Relaxed surfaces of Sc6SbSe4 (C2/m)

Miller indices refer to the conventional cell with roughly a = 6.7 Å, b = 11.7 Å, c = 6.7 Å, beta = 109.5°. A slab's termination, or an adsorbate's site, needn't be the most stable one. Unless it was free, the lattice is the bulk crystal's, which may come from another functional.

A (131) slab (4 Sb, 24 Sc and 16 Se atoms), relaxed in r2SCAN with the first 22 atoms held:
44
Lattice="8.6742 0 0 3.4206 10.3054 0 0 0 23.3521" pbc="T T F"
Sc 6.231 0.77 10.193
Se 7.056 3.378 10.301
Sc 4.423 4.127 10.318
Se 1.884 5.082 10.259
Sc 8.021 5.94 10.265
Sb 5.302 6.815 10.304
Sc 2.582 7.689 10.344
Sc 6.18 9.503 10.291
Se 3.547 10.251 10.308
Sc 0.951 2.553 10.415
Se 8.719 8.547 10.35
Sc 1.809 5.092 12.937
Sb 6.133 0.831 13.048
Sc 7.011 3.519 13.034
Se 2.634 7.7 13.044
Se 6.136 9.404 13.002
Sc 3.598 10.262 13.008
Sc 3.414 1.706 13.087
Se 0.876 2.563 13.093
Se 4.378 4.267 13.052
Sc 8.675 8.448 13.061
Sc 5.203 6.875 13.159
Se 6.218 0.746 7.347
Sb 1.032 2.507 7.253
Se 4.461 4.272 7.381
Se 8.006 5.994 7.417
Se 6.123 9.378 7.424
Sc 5.466 6.766 7.604
Sc 6.986 3.345 7.723
Sc 1.898 5.136 7.71
Sc 3.54 10.208 7.74
Sc 8.665 8.623 7.797
Sc 3.678 1.64 8.078
Sc 7.756 6.005 15.274
Sc 0.862 2.509 15.643
Sc 4.448 4.3 15.629
Sc 2.641 7.743 15.612
Sc 6.19 9.328 15.555
Sc 5.968 0.88 15.748
Se 3.428 1.652 15.935
Se 8.732 8.573 15.928
Se 6.973 3.373 15.971
Se 5.216 6.899 16.005
Sb 1.728 5.139 16.099

A (10-1) slab (4 Sb, 24 Sc and 16 Se atoms), relaxed in r2SCAN with the first 22 atoms held:
44
Lattice="7.6616 0 0 0 11.7909 0 0 0 23.2706" pbc="T T F"
Sc 5.728 5.895 10.165
Sb 3.831 0 10.278
Sc 1.865 2.073 10.298
Sc 5.796 2.073 10.258
Se 3.831 3.925 10.278
Se 0 3.996 10.278
Se 0 7.795 10.278
Se 3.831 7.866 10.278
Sc 1.865 9.718 10.298
Sc 5.796 9.718 10.258
Sc 1.934 5.895 10.391
Sc 7.635 0 12.879
Se 1.907 1.9 12.993
Se 5.738 1.971 12.993
Sc 0.042 3.823 12.972
Sc 3.772 3.823 13.013
Sb 5.738 5.895 12.993
Sc 0.042 7.968 12.972
Sc 3.772 7.968 13.013
Se 5.738 9.82 12.993
Se 1.907 9.891 12.993
Sc 3.841 0 13.106
Sb 1.901 5.895 7.149
Se 5.759 1.957 7.342
Se 5.759 9.834 7.342
Se 1.889 1.89 7.456
Se 1.889 9.901 7.456
Sc 3.861 0 7.604
Sc 0.03 3.773 7.729
Sc 3.784 3.8 7.706
Sc 0.03 8.018 7.729
Sc 3.784 7.991 7.706
Sc 7.633 0 8.272
Sc 1.936 5.895 14.999
Sc 1.877 2.122 15.541
Sc 1.877 9.668 15.541
Sc 5.785 2.095 15.565
Sc 5.785 9.695 15.565
Sc 5.707 5.895 15.666
Se 0.018 4.006 15.814
Se 0.018 7.785 15.814
Se 3.81 3.938 15.928
Se 3.81 7.852 15.928
Sb 0.006 0 16.122
